Relaxed structures from a DFT study of these cases:
- the reaction O-H* + Ru(EtCp)2 → O-Ru(EtCp)* + EtCpH (Ru(EtCp)2 = bis(ethylcyclopentadienyl)ruthenium) at a full inhibitor layer of methanesulfonic acid (bound by MeSO3H + OH* → CH3SO3* + H2O; 3.4 per nm²), less one molecule per cell, on amorphous SiO2 with 4.1 OH per nm²
- bis(ethylcyclopentadienyl)ruthenium adsorbed on a full inhibitor layer of methanesulfonic acid (bound by MeSO3H + OH* → CH3SO3* + H2O; 3.4 per nm²), less one molecule per cell, on amorphous SiO2 with 4.1 OH per nm²
- the reaction [CH3O3S]* + Ru(EtCp)2 → EtCp* + [CH3O3S]Ru(EtCp) (Ru(EtCp)2 = bis(ethylcyclopentadienyl)ruthenium) at a full inhibitor layer of methanesulfonic acid (bound by MeSO3H + OH* → CH3SO3* + H2O; 3.4 per nm²), less one molecule per cell, on amorphous SiO2 with 4.1 OH per nm²
- the reaction O-H* + Ru(EtCp)2 → O-Ru(EtCp)* + EtCpH (Ru(EtCp)2 = bis(ethylcyclopentadienyl)ruthenium) at a full inhibitor layer of methanesulfonic acid (bound by MeSO3H + OH* → CH3SO3* + H2O; 3.4 per nm²) on amorphous SiO2 with 4.1 OH per nm²
- bis(ethylcyclopentadienyl)ruthenium adsorbed on a full inhibitor layer of methanesulfonic acid (bound by MeSO3H + OH* → CH3SO3* + H2O; 3.4 per nm²) on amorphous SiO2 with 4.1 OH per nm²
- the reaction [CH3O3S]* + Ru(EtCp)2 → EtCp* + [CH3O3S]Ru(EtCp) (Ru(EtCp)2 = bis(ethylcyclopentadienyl)ruthenium) at a full inhibitor layer of methanesulfonic acid (bound by MeSO3H + OH* → CH3SO3* + H2O; 3.4 per nm²) on amorphous SiO2 with 4.1 OH per nm²

They can include metastable forms and reference structures, such as a clean host or a free molecule. Learned potentials proposed many of the starting structures, and made any amorphous part.

A slab (C5H22O70S5Si29), relaxed in r2SCAN+rVV10 with the first 34 atoms held:
131
Lattice="12.0481 0 0 -0.1842 12.0409 0 0 0 27.5" pbc="T T F"
H 6.495 8.504 6
H 1.397 2.37 6.221
H 5.891 4.253 6.189
H 11.44 11.547 6.235
O 0.269 11.591 6.618
O 0.771 2.226 6.933
O 8.161 3.645 7.092
H 10.633 4.226 7.212
Si 6.606 3.958 7.436
Si 6.571 8.685 7.449
Si 0.771 0.764 7.654
O 7.192 10.182 7.743
H 2.94 4.14 7.884
Si 9.444 3.98 8.027
O 5.941 2.668 8.148
O 7.549 7.546 8.092
O 5.076 8.57 8.086
O 2.237 0.405 8.21
O 6.488 5.182 8.481
O 9.145 0.083 8.704
O 11.695 0.874 8.784
O 9.067 5.368 8.81
O 3.884 10.753 8.875
O 9.703 2.679 8.951
Si 7.654 6.183 8.968
Si 7.948 10.878 9
Si 3.326 0.06 9.347
Si 10.2 1.178 9.301
Si 4.285 9.267 9.312
O 8.806 9.659 9.647
O 2.968 8.441 9.835
O 6.863 11.426 10.101
O 5.329 9.28 10.562
O 2.308 11.819 10.685
Si 2.992 4.302 9.339
O 2.978 5.895 9.501
O 4.469 1.166 9.659
Si 5.35 2.521 9.656
O 4.367 3.749 9.986
O 1.786 3.605 10.173
O 7.358 6.433 10.535
Si 2.845 7.037 10.605
O 6.534 2.643 10.766
O 10.339 1.094 10.897
Si 9.227 9.487 11.208
O 1.413 6.824 11.352
O 10.711 10.033 11.455
O 11.738 3.273 11.605
O 4.139 7.04 11.602
Si 1.308 3.32 11.7
O 9.062 7.971 11.731
Si 7.125 11.481 11.707
O 9.04 3.176 11.765
Si 10.449 2.351 11.919
Si 4.997 8.405 11.926
Si 7.595 2.456 11.97
Si 7.72 7.09 11.963
Si 2.023 0.298 12.144
O 7.921 0.879 12.062
O 8.208 10.372 12.085
O 1.997 1.936 12.226
O 0.327 11.857 12.374
O 6.452 7.969 12.465
O 1.73 4.592 12.666
O 5.899 11.269 12.745
Si 1.187 6.132 12.808
Si 11.438 10.618 12.777
O 4.017 9.263 12.874
O 8.03 5.97 13.083
O 2.78 11.617 13.247
O 0.318 9.381 13.253
O 10.686 1.754 13.378
O 7.018 2.837 13.443
O 11.741 6.074 13.468
H 5.46 5.247 13.601
O 1.92 7.19 13.817
O 10.327 11.215 13.823
Si 3.388 10.288 13.962
Si 10.209 0.649 14.438
Si 1.142 8.553 14.371
Si 5.931 11.353 14.38
H 3.966 5.697 14.458
C 4.958 5.258 14.566
Si 8.56 5.609 14.565
O 9.061 4.081 14.669
O 8.71 1.109 14.807
Si 7.339 1.951 14.781
H 10.007 3.86 14.777
O 6.174 0.836 14.857
O 2.32 9.507 14.892
O 7.208 10.47 14.902
H 4.911 4.266 15.011
Si 11.352 6.565 14.988
O 4.57 10.743 14.953
O 11.719 3.5 15.051
O 9.759 6.572 15.06
O 5.779 7.66 15.126
H 2.286 4.293 15.254
O 0.001 7.969 15.365
O 7.298 5.766 15.615
S 5.821 6.335 15.661
O 11.067 0.834 15.824
O 7.124 2.874 16.125
O 8.395 8.737 16.097
O 0.013 10.732 16.064
C 1.955 3.96 16.234
O -0.047 5.607 16.187
O 1.405 0.828 16.281
S 0.206 4.054 16.273
S 7.851 10.038 16.299
H 2.212 2.913 16.385
S 0.216 0.057 16.493
O 8.72 11.097 16.72
H 2.364 4.579 17.03
O 5.376 6.12 17.004
H 5.745 9.258 16.958
O 4.876 2.903 17.095
S 6.226 2.543 17.405
C 6.46 9.964 17.372
O 11.753 3.597 17.527
H 6.047 10.966 17.483
O 6.519 1.215 17.854
H 6.754 4.706 18.127
C 11.757 0.17 18.169
H 6.846 9.61 18.327
H 10.61 11.712 18.253
H 11.692 1.225 18.425
C 6.929 3.707 18.518
H 7.988 3.483 18.621
H 0.287 11.708 18.761
H 6.41 3.568 19.465

A slab (C19H40O70RuS5Si29), relaxed in r2SCAN+rVV10 with the first 34 atoms held:
164
Lattice="12.0481 0 0 -0.1842 12.0409 0 0 0 32.5" pbc="T T F"
H 6.495 8.504 6
H 1.397 2.37 6.221
H 5.891 4.253 6.189
H 11.44 11.547 6.236
O 0.269 11.591 6.618
O 0.771 2.226 6.933
O 8.161 3.645 7.092
H 10.633 4.226 7.212
Si 6.606 3.958 7.436
Si 6.571 8.685 7.449
Si 0.771 0.764 7.654
O 7.192 10.182 7.744
H 2.94 4.14 7.884
Si 9.444 3.98 8.027
O 5.941 2.668 8.148
O 7.549 7.546 8.092
O 5.076 8.57 8.086
O 2.237 0.405 8.21
O 6.488 5.182 8.481
O 9.145 0.083 8.704
O 11.695 0.874 8.784
O 9.067 5.368 8.81
O 3.884 10.753 8.875
O 9.703 2.679 8.951
Si 7.654 6.183 8.968
Si 7.948 10.878 9.001
Si 3.326 0.06 9.347
Si 10.2 1.178 9.301
Si 4.285 9.267 9.312
O 8.806 9.659 9.647
O 2.968 8.441 9.835
O 6.863 11.426 10.101
O 5.329 9.28 10.562
O 2.308 11.819 10.685
Si 2.99 4.303 9.341
O 2.924 5.89 9.541
O 4.469 1.172 9.665
Si 5.355 2.528 9.665
O 4.379 3.766 9.983
O 1.799 3.548 10.145
O 7.271 6.486 10.489
Si 2.795 7.047 10.637
O 6.529 2.645 10.806
O 10.348 1.093 10.903
Si 9.238 9.481 11.204
O 1.376 6.817 11.414
O 10.724 10.012 11.465
O 11.759 3.273 11.599
O 4.116 7.055 11.606
Si 1.333 3.311 11.684
O 9.04 7.959 11.691
Si 7.139 11.477 11.708
O 9.064 3.165 11.778
Si 10.481 2.347 11.928
Si 7.687 7.101 11.906
Si 4.985 8.409 11.925
Si 7.616 2.454 11.995
Si 2.042 0.3 12.148
O 7.928 0.875 12.083
O 8.229 10.373 12.084
O 2.019 1.935 12.233
O 0.345 11.857 12.365
O 6.439 7.967 12.484
O 1.793 4.585 12.614
Si 11.47 10.608 12.773
O 5.931 11.25 12.766
O 7.966 5.857 12.891
Si 1.21 6.098 12.897
O 4.037 9.275 12.892
H 5.622 5.578 13.23
O 0.368 9.388 13.244
O 2.825 11.627 13.232
O 10.741 1.793 13.41
O 7.112 2.831 13.506
O 11.873 5.91 13.728
O 2.006 7.212 13.794
O 10.371 11.234 13.823
Si 3.407 10.305 13.974
C 5.154 5.336 14.176
H 4.119 5.678 14.176
Si 8.664 5.715 14.335
H 5.224 4.272 14.386
Si 1.192 8.535 14.352
Si 5.981 11.31 14.398
Si 10.296 0.665 14.467
H 2.771 3.868 14.463
H 10.248 4.061 14.546
O 9.739 6.885 14.512
O 9.301 4.257 14.633
Si 7.411 1.924 14.832
O 6.275 0.785 14.901
O 8.813 1.142 14.89
O 2.34 9.524 14.905
O 7.239 10.395 14.926
O 4.597 10.747 14.97
Si 11.247 6.603 15.138
O 0.153 3.515 15.196
O 5.77 7.628 15.253
O 0.076 7.954 15.343
O 7.428 5.803 15.447
H 2.799 2.409 15.494
C 2.731 3.496 15.48
S 5.913 6.224 15.488
O 1.549 0.435 15.67
O 11.184 0.77 15.854
H 3.509 3.925 16.105
O 7.146 2.867 16.17
S 1.167 3.898 16.166
O 8.393 8.691 16.217
O -0.1 10.556 16.159
O 1.141 5.419 16.324
S 7.878 10.015 16.343
S 0.199 11.949 16.315
O 5.415 5.697 16.727
O 8.762 11.072 16.726
H 10.708 3.327 16.784
H 9.606 6.575 16.873
C 10.672 6.303 16.971
H 5.762 9.279 17.01
O 4.973 2.374 17.233
H 9.161 3.925 17.223
H 3.476 7.23 17.225
C 6.473 10.001 17.406
S 6.379 2.369 17.492
O 1.102 3.255 17.462
H 11.43 8.395 17.483
H 6.064 11.008 17.471
C 10.172 3.775 17.62
C 11.351 7.369 17.81
O 7.006 1.162 17.946
C 10.702 5.129 17.92
C 0.4 0.29 18.024
H 2.07 9.426 17.953
H 0.577 1.357 18.129
H 6.44 4.616 18.141
H 3.612 4.69 18.184
C 3.094 6.886 18.175
Ru 1.093 6.209 18.39
H 6.849 9.688 18.38
H 1.04 11.754 18.439
H 11.313 12.012 18.446
H 9.744 1.853 18.499
C 6.754 3.681 18.597
C 3.174 5.538 18.686
C 10.171 2.812 18.796
H 7.812 3.664 18.829
C 2.176 9.171 19.013
H 11.191 2.651 19.147
C 2.401 7.7 19.126
C 11.029 5.569 19.192
C 11.334 6.977 19.164
H 4.273 9.695 19.173
H 6.165 3.467 19.489
H 1.229 9.435 19.495
H 3.183 11.042 19.496
H 9.593 3.187 19.645
C 3.324 9.969 19.636
C 2.52 5.51 19.935
H 11.389 7.62 20.029
H 11.004 4.955 20.08
C 2.038 6.829 20.217
H 2.368 4.635 20.549
H 3.405 9.771 20.707
H 1.497 7.127 21.103

A slab (C11H28O67S4Si29), relaxed in r2SCAN+rVV10 with the first 34 atoms held:
139
Lattice="12.0481 0 0 -0.1842 12.0409 0 0 0 32.5" pbc="T T F"
H 6.495 8.504 6
H 1.397 2.37 6.221
H 5.891 4.253 6.189
H 11.44 11.547 6.236
O 0.269 11.591 6.618
O 0.771 2.226 6.933
O 8.161 3.645 7.092
H 10.633 4.226 7.212
Si 6.606 3.958 7.436
Si 6.571 8.685 7.449
Si 0.771 0.764 7.654
O 7.192 10.182 7.744
H 2.94 4.14 7.884
Si 9.444 3.98 8.027
O 5.941 2.668 8.148
O 7.549 7.546 8.092
O 5.076 8.57 8.086
O 2.237 0.405 8.21
O 6.488 5.182 8.481
O 9.145 0.083 8.704
O 11.695 0.874 8.784
O 9.067 5.368 8.81
O 3.884 10.753 8.875
O 9.703 2.679 8.951
Si 7.654 6.183 8.968
Si 7.948 10.878 9.001
Si 3.326 0.06 9.347
Si 10.2 1.178 9.301
Si 4.285 9.267 9.312
O 8.806 9.659 9.647
O 2.968 8.441 9.835
O 6.863 11.426 10.101
O 5.329 9.28 10.562
O 2.308 11.819 10.685
Si 3.019 4.297 9.334
O 3.001 5.888 9.498
O 4.475 1.164 9.665
Si 5.366 2.514 9.662
O 4.395 3.75 9.994
O 1.818 3.561 10.139
O 7.309 6.448 10.517
Si 2.836 7.032 10.601
O 6.567 2.628 10.77
O 10.349 1.1 10.904
Si 9.224 9.469 11.207
O 1.393 6.792 11.315
O 10.707 10 11.474
O 11.761 3.286 11.565
O 4.124 7.048 11.606
Si 1.339 3.31 11.67
O 9.038 7.949 11.704
Si 7.126 11.464 11.711
Si 10.51 2.342 11.93
O 9.073 3.16 11.873
Si 7.668 7.116 11.936
Si 4.967 8.418 11.929
Si 7.607 2.419 11.989
Si 2.016 0.274 12.149
O 7.956 0.853 12.055
O 8.198 10.345 12.085
O 1.967 1.909 12.218
O 0.34 11.781 12.388
O 6.429 8.009 12.468
O 1.788 4.577 12.61
Si 1.206 6.105 12.789
Si 11.415 10.574 12.813
O 5.908 11.285 12.765
O 3.997 9.283 12.875
O 7.92 5.976 13.042
O 2.779 11.621 13.261
O 10.802 1.82 13.419
O 0.197 9.312 13.375
O 7.038 2.791 13.466
O 11.795 5.968 13.489
H 9.266 3.895 13.697
H 5.583 5.21 13.706
O 1.954 7.211 13.73
O 10.3 11.259 13.797
Si 3.359 10.282 13.983
Si 1.127 8.474 14.412
Si 5.932 11.325 14.403
Si 10.283 0.686 14.452
H 4.048 5.637 14.504
Si 8.543 5.764 14.514
O 9.115 4.245 14.586
C 5.053 5.247 14.655
O 8.79 1.174 14.811
Si 7.37 1.928 14.821
O 9.741 6.781 14.841
O 6.235 0.793 14.932
O 2.277 9.498 14.893
O 7.19 10.414 14.926
H 1.171 3.076 15.021
H 2.933 3.057 15.006
Si 11.318 6.423 15.023
O 4.552 10.742 14.961
H 5.024 4.277 15.146
O 5.745 7.705 15.157
H 2.206 5.396 15.341
O 0.129 7.743 15.453
C 2.06 3.262 15.629
O 7.372 5.908 15.662
S 5.858 6.395 15.72
O 11.228 0.825 15.788
H 11.238 4.15 15.833
O 7.188 2.909 16.123
O 11.691 10.499 16.13
C 2.083 4.69 16.17
C 11.532 5.088 16.317
O 8.351 8.771 16.278
O 1.478 0.266 16.394
H 2.063 2.543 16.444
S 7.804 10.082 16.369
S -0.044 11.832 16.545
O 8.657 11.178 16.727
H 2.954 4.826 16.816
C 0.853 5.058 16.922
H 5.686 9.34 17.035
O 5.454 6.188 17.076
O 5.021 2.929 17.264
H 9.573 5.605 17.392
C 6.389 10.078 17.415
S 6.394 2.601 17.484
C 10.644 5.473 17.462
H 5.969 11.082 17.453
O 6.751 1.291 17.937
H 6.922 4.792 18.116
C 11.627 0.059 18.188
C 0.753 5.438 18.219
H 10.389 11.832 18.225
H 11.792 1.104 18.439
H 6.757 9.792 18.399
H 8.23 3.613 18.527
C 7.159 3.806 18.509
C 11.416 5.698 18.549
H -0.009 11.45 18.826
H 1.587 5.538 18.901
H 6.724 3.674 19.498
H 11.06 6.027 19.516

A molecule (C8H12O3RuS), relaxed in r2SCAN+rVV10:
25
C8H12O3RuS
C 0.767 -0.994 -3.837
S 0.417 0.341 -2.732
O -0.722 -0.116 -1.866
O 1.571 0.411 -1.775
O 0.177 1.513 -3.508
H 0.952 -1.896 -3.26
H 1.643 -0.717 -4.42
H -0.095 -1.118 -4.489
Ru 0.473 -0.364 -0.117
C 1.381 -0.015 1.75
C -0.045 0.213 1.826
C -0.694 1.512 2.169
C -2.062 1.711 1.526
C -0.698 -1.028 1.519
C 0.308 -1.987 1.197
C 1.599 -1.363 1.356
H 2.141 0.734 1.915
H -0.785 1.573 3.262
H -0.02 2.321 1.875
H -2.782 0.974 1.885
H -1.996 1.618 0.441
H -2.457 2.699 1.762
H -1.763 -1.187 1.464
H 0.135 -3.005 0.88
H 2.555 -1.83 1.175

A slab (C18H38O68RuS4Si29), relaxed in r2SCAN+rVV10 with the first 34 atoms held:
158
Lattice="12.0481 0 0 -0.1842 12.0409 0 0 0 30" pbc="T T F"
H 6.495 8.504 6
H 1.397 2.37 6.221
H 5.891 4.253 6.189
H 11.44 11.547 6.236
O 0.269 11.591 6.618
O 0.771 2.226 6.933
O 8.161 3.645 7.092
H 10.633 4.226 7.212
Si 6.606 3.958 7.436
Si 6.571 8.685 7.449
Si 0.771 0.764 7.654
O 7.192 10.182 7.744
H 2.94 4.14 7.884
Si 9.444 3.98 8.027
O 5.941 2.668 8.148
O 7.549 7.546 8.092
O 5.076 8.57 8.086
O 2.237 0.405 8.21
O 6.488 5.182 8.481
O 9.145 0.083 8.704
O 11.695 0.874 8.784
O 9.067 5.368 8.81
O 3.884 10.753 8.875
O 9.703 2.679 8.951
Si 7.654 6.183 8.968
Si 7.948 10.878 9.001
Si 3.326 0.06 9.346
Si 10.2 1.178 9.301
Si 4.285 9.267 9.312
O 8.806 9.659 9.647
O 2.968 8.441 9.835
O 6.863 11.426 10.101
O 5.329 9.28 10.562
O 2.308 11.819 10.685
Si 3.014 4.297 9.331
O 3.022 5.893 9.469
O 4.468 1.164 9.656
Si 5.358 2.512 9.658
O 4.381 3.744 9.991
O 1.803 3.602 10.156
O 7.327 6.437 10.527
Si 2.857 7.025 10.577
O 6.537 2.615 10.772
O 10.349 1.107 10.903
Si 9.2 9.476 11.214
O 1.409 6.799 11.278
O 11.724 3.298 11.547
O 10.682 10.011 11.481
O 4.134 7.035 11.592
Si 1.293 3.316 11.67
O 9.033 7.956 11.729
Si 7.099 11.476 11.721
O 9.029 3.174 11.764
Si 10.451 2.378 11.913
Si 4.979 8.405 11.92
Si 7.598 2.428 11.977
Si 7.689 7.084 11.953
Si 1.997 0.283 12.137
O 7.954 0.858 12.057
O 8.163 10.338 12.089
O 1.946 1.922 12.215
O 0.313 11.81 12.357
O 6.423 7.954 12.486
O 1.693 4.582 12.645
Si 1.159 6.127 12.734
Si 11.407 10.601 12.801
O 5.874 11.317 12.765
O 4.003 9.259 12.871
O 7.984 5.949 13.062
O 11.678 6.14 13.307
O 0.217 9.345 13.346
O 2.738 11.606 13.255
O 10.751 1.836 13.398
O 7.028 2.796 13.453
H 5.384 5.564 13.646
O 1.905 7.17 13.744
O 10.309 11.256 13.822
Si 3.365 10.279 13.962
Si 10.249 0.707 14.422
Si 1.122 8.489 14.379
Si 5.938 11.312 14.431
O 9.192 4.152 14.545
Si 8.566 5.629 14.525
C 4.952 5.528 14.644
H 3.97 6.002 14.647
O 8.743 1.106 14.826
Si 7.344 1.921 14.8
O 6.206 0.8 14.931
Si 11.308 6.486 14.864
O 2.296 9.463 14.869
H 4.899 4.508 15.02
O 9.717 6.681 14.996
O 7.172 10.443 14.991
O 4.528 10.746 14.953
H 6.974 9.509 15.165
O 6.075 7.808 15.289
H 9.615 3.87 15.386
O 0.056 7.79 15.396
O 7.357 5.756 15.642
O 11.869 5.163 15.697
O 11.168 0.861 15.777
S 5.948 6.456 15.76
O 7.195 2.964 16.059
O 0.063 10.767 16.177
H 1.078 2.921 16.58
H 9.331 10.727 16.588
O 10.408 3.615 16.862
S 11.408 11.809 16.867
S 11.507 4.525 17.103
O 5.497 6.219 17.092
H 2.709 10.206 17.1
H 4.035 0.602 17.217
C 0.916 3.603 17.412
C 9.847 11.21 17.419
H 1.743 4.299 17.543
S 6.786 2.593 17.57
H 6.98 10.997 17.644
O 5.363 2.671 17.65
H 1.213 8.415 17.717
H 9.451 0.005 17.806
H 5.83 8.557 17.755
O 0.184 0.506 17.904
O 7.475 1.383 17.906
C 3.617 0.053 18.046
C 2.838 10.8 17.989
H 7.004 4.857 18.127
O 11.319 5.561 18.065
H 8.569 3.958 18.242
H 10.05 10.484 18.206
H 0.736 3.025 18.317
H 2.783 7.881 18.33
C 7.5 3.941 18.436
C 6.637 10.495 18.534
C 1.749 8.094 18.612
C 6.02 9.21 18.59
H 1.281 7.173 18.962
C 2.428 10.425 19.306
Ru 4.599 10.712 19.267
C 3.583 0.491 19.404
H 7.3 3.74 19.488
H 4.487 7.186 19.697
C 1.698 9.175 19.686
H 3.964 1.43 19.772
H 0.648 9.425 19.891
C 6.675 11.022 19.861
H 6.886 6.487 20.02
C 5.668 8.93 19.95
H 7.074 11.983 20.147
C 2.784 11.502 20.18
C 5.111 7.646 20.467
H 2.104 8.793 20.627
C 6.081 10.058 20.731
C 6.222 6.672 20.868
H 5.81 5.716 21.199
H 2.604 11.53 21.245
H 4.464 7.843 21.327
H 6.829 7.082 21.677
H 5.962 10.154 21.801

A slab (C18H38O68RuS4Si29), relaxed in r2SCAN+rVV10 with the first 34 atoms held:
158
Lattice="12.0481 0 0 -0.1842 12.0409 0 0 0 30" pbc="T T F"
H 6.495 8.504 6
H 1.397 2.37 6.221
H 5.891 4.253 6.189
H 11.44 11.547 6.236
O 0.269 11.591 6.618
O 0.771 2.226 6.933
O 8.161 3.645 7.092
H 10.633 4.226 7.212
Si 6.606 3.958 7.436
Si 6.571 8.685 7.449
Si 0.771 0.764 7.654
O 7.192 10.182 7.744
H 2.94 4.14 7.884
Si 9.444 3.98 8.027
O 5.941 2.668 8.148
O 7.549 7.546 8.092
O 5.076 8.57 8.086
O 2.237 0.405 8.21
O 6.488 5.182 8.481
O 9.145 0.083 8.704
O 11.695 0.874 8.784
O 9.067 5.368 8.81
O 3.884 10.753 8.875
O 9.703 2.679 8.951
Si 7.654 6.183 8.968
Si 7.948 10.878 9.001
Si 3.326 0.06 9.346
Si 10.2 1.178 9.301
Si 4.285 9.267 9.312
O 8.806 9.659 9.647
O 2.968 8.441 9.835
O 6.863 11.426 10.101
O 5.329 9.28 10.562
O 2.308 11.819 10.685
Si 3.001 4.294 9.331
O 2.999 5.891 9.465
O 4.47 1.165 9.658
Si 5.353 2.518 9.655
O 4.37 3.745 9.989
O 1.791 3.597 10.159
O 7.335 6.44 10.529
Si 2.852 7.023 10.574
O 6.546 2.648 10.75
O 10.338 1.098 10.906
Si 9.195 9.487 11.22
O 1.41 6.802 11.29
O 10.679 10.017 11.494
O 11.733 3.268 11.582
O 4.136 7.026 11.58
Si 1.302 3.304 11.68
O 9.021 7.971 11.745
Si 7.091 11.49 11.716
O 9.045 3.174 11.775
Si 10.452 2.355 11.933
Si 4.98 8.396 11.914
Si 7.593 2.462 11.964
Si 7.688 7.077 11.964
Si 2.009 0.282 12.142
O 7.915 0.884 12.054
O 8.168 10.366 12.091
O 1.972 1.92 12.221
O 0.316 11.821 12.34
O 6.413 7.934 12.501
O 1.698 4.577 12.648
Si 1.171 6.118 12.742
O 5.853 11.309 12.739
Si 11.419 10.616 12.801
O 4.003 9.233 12.878
O 8.006 5.94 13.065
O 2.766 11.594 13.237
O 11.692 6.14 13.328
O 0.241 9.361 13.339
O 10.734 1.793 13.419
O 7.013 2.875 13.425
O 1.918 7.16 13.752
O 10.323 11.239 13.854
Si 3.378 10.276 13.959
H 5.05 6.075 14.155
Si 10.158 0.682 14.428
Si 1.149 8.49 14.357
Si 5.927 11.372 14.401
Si 8.585 5.625 14.529
O 9.229 4.154 14.584
O 8.647 1.116 14.741
O 6.084 0.885 14.83
Si 7.271 1.959 14.752
Si 11.309 6.522 14.871
O 2.315 9.456 14.872
O 4.561 10.716 14.944
O 9.717 6.709 14.988
O 7.23 10.647 14.99
C 4.859 6.156 15.225
H 7.156 9.7 15.188
H 9.613 3.897 15.448
H 4.059 6.872 15.414
O 0.058 7.839 15.387
O 6.696 8.011 15.396
O 0.747 11.765 15.443
O 7.365 5.682 15.645
H 4.633 5.185 15.667
O 11.859 5.228 15.757
O 10.851 0.817 15.923
S 6.296 6.779 16.02
O 7.214 2.919 16.08
H 10.656 10.089 16.272
S 0.037 0.026 16.525
H 1.093 3.166 17.028
O 10.384 3.8 17.048
H 4.355 9.044 16.965
C 11.142 10.59 17.108
H 2.921 12.023 17.072
O 5.091 3.334 17.213
S 11.439 4.772 17.218
S 6.38 2.747 17.432
O 6.13 6.728 17.434
H -0.108 9.97 17.519
O 0.5 0.803 17.629
C 0.861 3.966 17.727
C 3.529 9.067 17.66
H 4.508 11.633 17.688
H 1.655 4.708 17.783
O 6.483 1.387 17.862
H 2.98 6.906 17.894
H 6.334 9.931 17.894
H 10.422 10.857 17.879
O 11.18 5.927 18.018
C 3.45 11.656 17.961
H 7.286 4.797 18.136
C 2.791 7.942 18.141
H 7.719 11 18.111
C 2.994 10.259 18.246
H 8.357 3.396 18.502
C 7.337 3.771 18.491
C 7.151 10.19 18.57
H 0.657 3.539 18.707
H 7.798 9.313 18.654
H 3.765 1.587 18.825
C 1.793 8.426 19.043
C 3.421 0.591 19.109
C 1.922 9.851 19.11
H 2.366 0.665 19.376
H 6.877 3.686 19.474
H 1.068 7.826 19.571
H 6.37 7.655 19.715
H 1.318 10.511 19.715
Ru 3.774 8.938 19.807
H 6.066 11.563 19.817
C 6.606 10.619 19.928
H 3.975 0.272 19.994
C 5.73 8.192 20.397
C 5.705 9.613 20.575
H 7.444 10.826 20.606
C 4.738 7.609 21.243
H 4.516 6.556 21.329
C 4.684 9.895 21.54
H 4.414 10.878 21.897
C 4.089 8.664 21.953
H 3.293 8.552 22.673

A slab (C18H38O68RuS4Si29), relaxed in r2SCAN+rVV10 with the first 34 atoms held:
158
Lattice="12.0481 0 0 -0.1842 12.0409 0 0 0 30" pbc="T T F"
H 6.495 8.504 6
H 1.397 2.37 6.221
H 5.891 4.253 6.189
H 11.44 11.547 6.236
O 0.269 11.591 6.618
O 0.771 2.226 6.933
O 8.161 3.645 7.092
H 10.633 4.226 7.212
Si 6.606 3.958 7.436
Si 6.571 8.685 7.449
Si 0.771 0.764 7.654
O 7.192 10.182 7.744
H 2.94 4.14 7.884
Si 9.444 3.98 8.027
O 5.941 2.668 8.148
O 7.549 7.546 8.092
O 5.076 8.57 8.086
O 2.237 0.405 8.21
O 6.488 5.182 8.481
O 9.145 0.083 8.704
O 11.695 0.874 8.784
O 9.067 5.368 8.81
O 3.884 10.753 8.875
O 9.703 2.679 8.951
Si 7.654 6.183 8.968
Si 7.948 10.878 9.001
Si 3.326 0.06 9.346
Si 10.2 1.178 9.301
Si 4.285 9.267 9.312
O 8.806 9.659 9.647
O 2.968 8.441 9.835
O 6.863 11.426 10.101
O 5.329 9.28 10.562
O 2.308 11.819 10.685
Si 3.001 4.296 9.33
O 3.011 5.892 9.457
O 4.47 1.163 9.658
Si 5.352 2.518 9.654
O 4.366 3.741 9.989
O 1.787 3.609 10.16
O 7.33 6.453 10.524
Si 2.862 7.022 10.57
O 6.544 2.647 10.75
O 10.331 1.092 10.907
Si 9.195 9.493 11.218
O 1.416 6.799 11.274
O 10.677 10.036 11.485
O 11.725 3.258 11.577
O 4.146 7.023 11.573
Si 1.294 3.308 11.677
O 9.024 7.978 11.743
Si 7.086 11.488 11.716
O 9.039 3.17 11.776
Si 10.444 2.349 11.935
Si 4.99 8.387 11.916
Si 7.585 2.463 11.968
Si 7.696 7.076 11.961
Si 2.01 0.287 12.141
O 7.901 0.885 12.066
O 8.169 10.37 12.091
O 1.972 1.926 12.218
O 0.317 11.832 12.356
O 6.422 7.928 12.519
O 1.668 4.58 12.651
Si 1.153 6.126 12.724
O 5.849 11.296 12.737
Si 11.411 10.626 12.798
O 4.007 9.234 12.868
O 8.058 5.917 13.024
O 2.769 11.603 13.238
O 11.661 6.178 13.278
O 0.223 9.365 13.331
O 10.723 1.796 13.426
O 7.006 2.884 13.427
O 1.896 7.159 13.745
Si 3.378 10.273 13.945
O 10.313 11.246 13.851
Si 1.133 8.492 14.346
Si 10.143 0.684 14.434
Si 5.921 11.368 14.397
Si 8.573 5.603 14.508
O 9.193 4.124 14.596
Si 7.252 1.961 14.749
O 6.064 0.888 14.806
O 8.635 1.127 14.756
Si 11.303 6.522 14.836
O 2.304 9.458 14.844
O 4.557 10.706 14.944
O 9.711 6.665 15.009
O 7.234 10.669 14.99
H 7.18 9.739 15.267
H 9.627 3.899 15.444
O 0.033 7.842 15.371
O 7.272 5.725 15.525
O 11.92 5.212 15.649
O 0.699 11.638 15.59
O 6.872 8.115 15.749
H 4.597 6.571 15.841
O 10.841 0.806 15.93
O 7.152 2.916 16.086
H 10.468 10.051 16.186
H 1.108 2.947 16.419
S 6.819 6.885 16.492
S 11.782 11.957 16.604
C 5.151 6.435 16.769
H 3.913 9.136 16.874
O 10.496 3.775 16.978
S 11.662 4.621 17.093
H 5.126 5.398 17.104
C 10.898 10.511 17.074
H 3.052 0.113 17.231
C 1.052 3.632 17.262
H 1.918 4.289 17.303
S 6.549 2.586 17.525
H 11.626 9.844 17.539
O 5.275 3.239 17.605
H 4.785 7.106 17.552
C 3.149 9.171 17.633
O 7.571 6.773 17.704
H 2.328 7.074 17.701
O 0.327 0.629 17.772
O 6.637 1.178 17.761
H 10.124 10.798 17.784
H 4.407 11.628 17.867
H 6.155 9.93 17.953
O 11.649 5.676 18.053
C 2.315 8.091 18.066
C 3.348 11.721 18.119
H 0.943 3.064 18.184
H 7.727 4.485 18.273
C 2.774 10.357 18.342
H 7.547 10.944 18.311
H 8.685 2.975 18.398
C 7.708 3.429 18.538
H 7.582 9.216 18.707
C 6.953 10.107 18.679
H 3.838 1.585 19.088
C 1.43 8.597 19.067
C 1.716 9.989 19.238
C 3.357 0.629 19.296
H 2.3 0.817 19.494
H 6.114 7.51 19.533
H 7.358 3.297 19.561
H 0.68 8.024 19.591
Ru 3.488 8.837 19.744
H 1.217 10.656 19.925
C 6.368 10.425 20.049
H 5.84 11.382 20.01
H 3.799 0.208 20.203
C 5.437 7.981 20.229
C 5.438 9.374 20.572
H 7.185 10.557 20.771
H 4.193 6.269 20.968
C 4.43 7.321 21.001
C 4.421 9.558 21.565
C 3.803 8.297 21.832
H 4.169 10.498 22.034
H 3.003 8.117 22.533
